Relaxed surfaces of CsZn12LiAl2 (Cm)

Miller indices refer to the conventional cell with roughly a = 12.3 Å, b = 7.1 Å, c = 6.5 Å, beta = 90.2°. A slab's termination, or an adsorbate's site, needn't be the most stable one. Unless it was free, the lattice is the bulk crystal's, which may come from another functional.

A (40-1) slab (8 Al, 4 Cs, 4 Li and 48 Zn atoms), relaxed in r2SCAN+rVV10 with the first 25 atoms held:
64
Lattice="7.144 0 0 -3.572 14.0267 0 0 0 27.2465" pbc="T T F"
Zn 0 6.892 11.633
Cs 3.572 8.344 11.766
Zn 0 9.684 11.839
Zn -1.39 11.907 12.104
Zn 1.39 11.907 12.104
Al 3.572 0.152 12.331
Zn 2.202 2.351 12.502
Zn 4.942 2.351 12.502
Zn 3.572 4.585 12.78
Zn 3.572 11.254 13.183
Li 0 3.655 13.474
Zn -1.369 5.919 13.772
Zn 1.369 5.919 13.772
Al 0 8.128 13.907
Zn -1.371 10.405 14.196
Zn 1.371 10.405 14.196
Zn 0 12.624 14.424
Cs 0 0.05 14.557
Zn 3.572 1.39 14.631
Zn 2.182 3.613 14.895
Zn 4.962 3.613 14.895
Al 3.572 5.884 15.123
Zn 2.202 8.084 15.293
Zn 4.942 8.084 15.293
Zn 3.572 10.318 15.571
Cs 3.572 2.409 8.332
Al 3.572 10.701 8.302
Zn 2.333 8.438 8.528
Zn 4.815 8.444 8.528
Zn -2.275 13.011 8.679
Zn 2.273 13.011 8.68
Zn 0 1.19 8.846
Zn -0.002 3.928 9.07
Zn -1.304 6.15 9.214
Zn 1.301 6.148 9.217
Al 0.002 8.416 9.484
Zn -1.319 10.705 9.598
Zn 1.319 10.703 9.604
Zn 0 12.952 9.884
Zn 3.571 5.469 10.077
Li 3.572 11.85 10.74
Zn 1.382 0.188 10.986
Zn 5.763 0.185 10.99
Al -0.001 2.407 11.131
Zn 1.443 4.692 11.354
Zn 5.7 4.691 11.352
Zn -0.001 3.155 16.061
Li 0.001 9.237 16.237
Zn -1.344 11.62 16.617
Zn 1.344 11.619 16.623
Al 0.003 13.896 16.736
Zn 2.215 2.21 17.069
Zn 4.941 2.211 17.092
Zn 3.576 4.407 17.251
Zn 3.574 7.075 17.44
Zn -2.262 9.237 17.767
Zn 2.262 9.239 17.762
Zn -2.263 13.755 17.892
Zn 2.273 13.761 17.886
Al 3.572 11.506 17.967
Cs 0.002 5.965 18.096
Zn 0.014 1.835 18.226
Zn -0.001 10.104 18.416
Li 3.541 1.451 19.186

A (100) slab (8 Al, 4 Cs, 4 Li and 48 Zn atoms), relaxed in r2SCAN+rVV10 with the first 20 atoms held:
64
Lattice="7.144 0 0 0 12.7519 0 0 0 28.6611" pbc="T T F"
Al 0 0.688 12.285
Al 0 7.064 12.285
Zn 1.39 2.83 13.075
Zn 5.754 2.83 13.075
Zn 1.39 9.206 13.075
Zn 5.754 9.206 13.075
Zn 0 4.944 13.81
Zn 0 11.32 13.81
Zn 3.572 2.945 14.331
Cs 3.572 6.181 14.33
Zn 3.572 9.32 14.331
Cs 3.572 12.557 14.33
Zn 0 1.169 14.847
Zn 0 7.545 14.847
Zn 1.371 3.264 15.614
Zn 5.773 3.264 15.614
Zn 1.371 9.64 15.614
Zn 5.773 9.64 15.614
Al 0 5.438 16.351
Al 0 11.814 16.351
Cs 0 0.292 7.856
Zn 0 9.47 8.196
Zn 3.572 7.782 8.832
Zn 3.572 1.442 8.871
Zn 2.197 9.781 9.375
Zn 4.947 9.781 9.375
Zn 2.214 3.376 9.572
Zn 4.93 3.376 9.572
Al 3.572 11.94 9.93
Al 3.572 5.574 9.953
Zn 0 2.909 10.713
Zn 0 9.272 10.8
Zn 2.173 7.602 11.014
Zn 4.971 7.602 11.014
Zn 2.197 1.207 11.063
Zn 4.947 1.207 11.063
Zn 1.355 5.073 11.328
Zn 5.789 5.073 11.328
Zn 1.364 11.42 11.33
Zn 5.78 11.42 11.33
Li 3.572 9.817 11.726
Li 3.572 3.478 11.83
Zn 3.572 9.084 16.811
Zn 3.572 2.695 16.899
Zn 1.442 1.072 17.166
Zn 5.702 1.072 17.166
Zn 1.325 7.505 17.315
Zn 5.819 7.505 17.315
Zn 2.19 4.865 17.589
Zn 4.954 4.865 17.589
Zn 2.198 11.239 17.601
Zn 4.946 11.239 17.601
Li 0 3.421 18.004
Li 0 9.821 18.285
Al 3.572 0.518 18.646
Al 3.572 6.887 18.606
Zn 2.273 9.029 19.14
Zn 4.871 9.029 19.14
Zn 2.221 2.634 19.267
Zn 4.923 2.634 19.267
Zn 0 1.453 19.371
Zn 3.572 4.635 19.755
Zn 3.572 11.019 19.793
Cs 0 6.073 20.711

A (112) slab (8 Al, 4 Cs, 4 Li and 48 Zn atoms), relaxed in r2SCAN+rVV10 with the first 26 atoms held:
64
Lattice="7.1052 0 0 -0.0483 13.9643 0 0 0 28.599" pbc="T T F"
Zn 5.868 2.749 12.534
Zn 1.474 2.777 12.547
Zn 2.253 7.866 12.747
Zn 4.96 7.868 12.764
Cs 0.076 10.966 12.95
Zn 2.34 0.159 13.024
Zn 5.059 0.157 13.032
Zn 3.654 3.961 12.993
Li 1.439 5.294 13.215
Zn 5.863 5.242 13.258
Zn 3.63 9.973 13.828
Al 0.135 1.054 14.089
Zn 3.668 6.134 14.269
Zn 0.136 7.351 14.34
Al 3.632 12.484 14.512
Zn 0.169 3.547 14.771
Zn 2.354 8.243 15.353
Zn 5.065 8.272 15.366
Zn 1.447 13.363 15.583
Zn 5.844 13.36 15.566
Cs 3.716 2.496 15.769
Zn 5.931 5.654 15.843
Zn 0.14 9.455 15.812
Zn 1.545 5.652 15.851
Li 5.031 10.789 16.034
Zn 2.349 10.737 16.077
Zn 3.567 13.042 8.459
Al 3.512 1.631 8.87
Zn 0.066 10.384 9.051
Cs 3.612 5.64 9.579
Zn 2.335 11.198 9.598
Zn 4.929 11.225 9.619
Zn 1.3 2.468 9.828
Zn 0.067 12.717 9.805
Zn 5.785 2.463 9.887
Zn 1.364 8.798 10.444
Zn 5.864 8.797 10.443
Li 4.959 13.88 10.396
Zn 2.213 13.832 10.5
Zn 0.069 4.4 10.954
Al 3.611 9.562 11.254
Zn 0.075 0.653 11.501
Zn 3.654 1.887 11.529
Al 0.05 6.892 11.595
Zn 3.648 12.073 11.927
Zn 0.14 1.462 16.677
Al 3.729 6.653 17.008
Zn 0.152 11.621 17.067
Zn 3.599 12.841 17.118
Al 0.24 3.958 17.376
Zn 3.704 9.112 17.683
Zn 5.068 4.704 18.09
Zn 5.819 13.582 18.055
Zn 2.455 4.784 18.239
Zn 1.46 13.737 18.211
Zn 2.362 11.075 18.685
Zn 5.008 11.08 18.759
Zn 5.981 2.216 18.899
Zn 3.716 0.697 18.996
Cs 0.12 7.854 19.08
Li 1.384 2.416 19.471
Zn 3.781 3.11 19.472
Al 0.148 11.867 19.754
Zn 6.991 0.4 20.214
